Relaxed structures: P63/mmc Ti2AlN(0001) on F-43m SiGe(110)

11 cells of Ti2AlN(0001) on 4 of SiGe(110), with [5-4-10] along [1-10]; the film is strained by +4.6% and −1.9% in the plane and −0.6% along its normal. The learned potential PET-MAD placed the film on the substrate, for up to three pairs of terminations. DFT then relaxed up to 6 Å on each side of the interface, with the rest of the substrate held and the rest of the film rigid, and the same atoms of each slab alone.

The interface (22 Al, 48 Ge, 8 H, 22 N, 48 Si and 44 Ti atoms), relaxed in r2SCAN+rVV10:
192
Lattice="7.8213 0 0 0 11.061 0 0 0 50.4" pbc="T T F"
H 0.014 0.519 7.207
H 3.924 0.519 7.207
H 1.962 3.64 7.177
H 5.872 3.64 7.177
H 0.014 6.05 7.207
H 3.924 6.05 7.207
H 1.962 9.171 7.177
H 5.872 9.171 7.177
Si 0.007 1.399 8.415
Si 3.918 1.399 8.415
Ge 1.963 2.748 8.43
Ge 5.874 2.748 8.43
Si 0.007 6.929 8.415
Si 3.918 6.929 8.415
Ge 1.963 8.278 8.43
Ge 5.874 8.278 8.43
Ge 0.007 0.002 10.35
Ge 3.918 0.002 10.35
Si 1.961 4.153 10.349
Si 5.872 4.153 10.349
Ge 0.007 5.533 10.35
Ge 3.918 5.533 10.35
Si 1.961 9.684 10.349
Si 5.872 9.684 10.349
Si 0.003 1.384 12.302
Si 3.913 1.384 12.302
Ge 1.959 2.766 12.304
Ge 5.87 2.766 12.304
Si 0.003 6.914 12.302
Si 3.913 6.914 12.302
Ge 1.959 8.297 12.304
Ge 5.87 8.297 12.304
Ge 0 0 14.258
Ge 3.911 0 14.258
Si 1.955 4.148 14.258
Si 5.866 4.148 14.258
Ge 0 5.53 14.258
Ge 3.911 5.53 14.258
Si 1.955 9.678 14.258
Si 5.866 9.678 14.258
Si 0 1.383 16.214
Si 3.911 1.383 16.214
Ge 1.955 2.765 16.214
Ge 5.866 2.765 16.214
Si 0 6.913 16.214
Si 3.911 6.913 16.214
Ge 1.955 8.296 16.214
Ge 5.866 8.296 16.214
Ge 0 0 18.169
Ge 3.911 0 18.169
Si 1.955 4.148 18.169
Si 5.866 4.148 18.169
Ge 0 5.53 18.169
Ge 3.911 5.53 18.169
Si 1.955 9.678 18.169
Si 5.866 9.678 18.169
Si 0 1.383 20.124
Si 3.911 1.383 20.124
Ge 1.955 2.765 20.124
Ge 5.866 2.765 20.124
Si 0 6.913 20.124
Si 3.911 6.913 20.124
Ge 1.955 8.296 20.124
Ge 5.866 8.296 20.124
Ge 0 0 22.08
Ge 3.911 0 22.08
Si 1.955 4.148 22.08
Si 5.866 4.148 22.08
Ge 0 5.53 22.08
Ge 3.911 5.53 22.08
Si 1.955 9.678 22.08
Si 5.866 9.678 22.08
Si 0 1.383 24.035
Si 3.911 1.383 24.035
Ge 1.955 2.765 24.035
Ge 5.866 2.765 24.035
Si 0 6.913 24.035
Si 3.911 6.913 24.035
Ge 1.955 8.296 24.035
Ge 5.866 8.296 24.035
Ge 0.007 10.943 25.92
Ge 3.852 0.012 25.983
Si 1.975 4.197 25.966
Si 5.885 4.203 25.973
Ge 0.023 5.576 26.004
Ge 3.921 5.584 26.037
Si 1.968 9.598 26.023
Si 5.795 9.679 25.991
Si 0.057 1.325 27.767
Ge 5.923 2.69 27.801
Si 3.891 1.463 27.884
Ge 1.885 2.844 27.912
Si 7.733 6.985 27.954
Ge 5.795 8.34 27.976
Si 3.873 6.811 28.133
Ge 1.967 8.307 28.082
Ge 4.145 0.364 29.957
Ge 0.274 0.476 29.965
Si 6.424 3.354 30.006
Si 1.182 3.912 29.991
Ge 3.669 5.279 30.037
Ge 7.254 5.836 29.975
Si 2.375 9.748 30.029
Si 6.133 9.444 30.079
Ti 2.205 0.634 31.971
Ti 5.057 1.693 32.029
Ti 0.106 2.611 31.964
Ti 2.921 3.699 31.973
Ti 5.744 4.726 31.996
Ti 4.314 9.712 32.004
Ti 0.868 5.675 32.065
Ti 3.637 6.773 32.115
Ti 6.459 7.702 32.064
Ti 1.48 8.677 32.122
Ti 7.132 10.662 32.09
N 1.759 2.324 33.146
N 4.612 3.357 33.141
N 7.449 4.342 33.139
N 3.863 0.32 33.184
N 6.71 1.321 33.168
N 2.499 5.339 33.2
N 5.295 6.369 33.186
N 0.296 7.322 33.192
N 3.145 8.412 33.233
N 5.98 9.359 33.25
N 1.021 10.37 33.182
Ti 0.561 0.994 34.314
Ti 3.41 2.001 34.298
Ti 6.268 3 34.309
Ti 1.274 3.993 34.324
Ti 4.134 4.996 34.321
Ti 6.969 6.004 34.334
Ti 2.69 10.064 34.349
Ti 5.522 11.046 34.349
Ti 1.977 7.014 34.362
Ti 4.823 8.038 34.352
Ti 7.667 9.015 34.366
Al 2.27 0.668 36.556
Al 5.114 1.673 36.556
Al 0.137 2.679 36.556
Al 2.981 3.684 36.556
Al 5.825 4.69 36.556
Al 0.848 5.696 36.556
Al 3.692 6.701 36.556
Al 6.536 7.707 36.556
Al 1.559 8.712 36.556
Al 4.403 9.718 36.556
Al 7.247 10.723 36.556
Ti 0.59 0.997 38.75
Ti 3.434 2.003 38.75
Ti 6.278 3.009 38.75
Ti 1.301 4.014 38.75
Ti 4.145 5.02 38.75
Ti 6.989 6.025 38.75
Ti 2.012 7.031 38.75
Ti 4.856 8.036 38.75
Ti 7.7 9.042 38.75
Ti 2.723 10.047 38.75
Ti 5.567 11.053 38.75
N 3.903 0.326 39.896
N 6.747 1.332 39.896
N 1.77 2.337 39.896
N 4.614 3.343 39.896
N 7.458 4.348 39.896
N 2.481 5.354 39.896
N 5.325 6.359 39.896
N 0.348 7.365 39.896
N 3.192 8.37 39.896
N 6.036 9.376 39.896
N 1.059 10.382 39.896
Ti 2.241 0.663 41.051
Ti 5.085 1.668 41.051
Ti 0.108 2.674 41.051
Ti 2.952 3.679 41.051
Ti 5.796 4.685 41.051
Ti 0.819 5.69 41.051
Ti 3.663 6.696 41.051
Ti 6.507 7.702 41.051
Ti 1.53 8.707 41.051
Ti 4.374 9.713 41.051
Ti 7.218 10.718 41.051
Al 0.554 0.98 43.27
Al 3.398 1.986 43.27
Al 6.242 2.991 43.27
Al 1.265 3.997 43.27
Al 4.109 5.002 43.27
Al 6.953 6.008 43.27
Al 1.976 7.013 43.27
Al 4.82 8.019 43.27
Al 7.664 9.024 43.27
Al 2.687 10.03 43.27
Al 5.531 11.036 43.27

The strained slab of P63/mmc Ti2AlN(0001) alone (22 Al, 22 N and 44 Ti atoms), relaxed in r2SCAN+rVV10:
88
Lattice="7.8213 0 0 0 11.061 0 0 0 25.6" pbc="T T F"
Ti 2.181 0.678 7.186
Ti 5.025 1.684 7.185
Ti 0.048 2.69 7.185
Ti 2.892 3.695 7.185
Ti 5.736 4.701 7.185
Ti 0.759 5.706 7.185
Ti 3.603 6.712 7.186
Ti 6.447 7.717 7.185
Ti 1.47 8.723 7.185
Ti 4.314 9.728 7.185
Ti 7.158 10.734 7.185
N 3.848 0.338 8.296
N 6.692 1.343 8.296
N 1.715 2.349 8.296
N 4.559 3.355 8.296
N 7.403 4.36 8.296
N 2.426 5.366 8.296
N 5.27 6.371 8.296
N 0.293 7.377 8.296
N 3.137 8.382 8.296
N 5.981 9.388 8.296
N 1.004 10.393 8.296
Ti 0.532 1.004 9.451
Ti 3.376 2.009 9.451
Ti 6.221 3.015 9.452
Ti 1.243 4.02 9.451
Ti 4.087 5.026 9.451
Ti 6.931 6.032 9.452
Ti 1.954 7.037 9.452
Ti 4.798 8.043 9.451
Ti 7.643 9.048 9.451
Ti 2.665 10.054 9.451
Ti 5.509 11.059 9.452
Al 2.229 0.683 11.682
Al 5.073 1.688 11.682
Al 0.096 2.694 11.682
Al 2.94 3.699 11.682
Al 5.784 4.705 11.682
Al 0.807 5.71 11.682
Al 3.651 6.716 11.682
Al 6.495 7.721 11.682
Al 1.518 8.727 11.682
Al 4.362 9.732 11.682
Al 7.206 10.738 11.682
Ti 5.527 0.007 13.876
Ti 0.549 1.012 13.876
Ti 3.394 2.018 13.876
Ti 6.238 3.023 13.876
Ti 1.261 4.029 13.876
Ti 4.105 5.035 13.876
Ti 6.949 6.04 13.876
Ti 1.972 7.046 13.876
Ti 4.816 8.051 13.876
Ti 7.66 9.057 13.876
Ti 2.683 10.062 13.876
N 3.862 0.341 15.022
N 6.707 1.347 15.022
N 1.729 2.352 15.022
N 4.574 3.358 15.022
N 7.418 4.363 15.022
N 2.44 5.369 15.022
N 5.285 6.374 15.022
N 0.307 7.38 15.022
N 3.151 8.385 15.022
N 5.995 9.391 15.022
N 1.018 10.396 15.022
Ti 2.2 0.678 16.177
Ti 5.044 1.683 16.177
Ti 0.067 2.689 16.177
Ti 2.911 3.694 16.177
Ti 5.755 4.7 16.177
Ti 0.778 5.705 16.177
Ti 3.622 6.711 16.177
Ti 6.466 7.716 16.177
Ti 1.489 8.722 16.177
Ti 4.333 9.727 16.177
Ti 7.177 10.733 16.177
Al 0.514 0.995 18.397
Al 3.358 2.001 18.397
Al 6.202 3.006 18.397
Al 1.225 4.012 18.397
Al 4.069 5.017 18.397
Al 6.913 6.023 18.397
Al 1.936 7.028 18.397
Al 4.78 8.034 18.397
Al 7.624 9.039 18.397
Al 2.647 10.045 18.397
Al 5.491 11.05 18.397
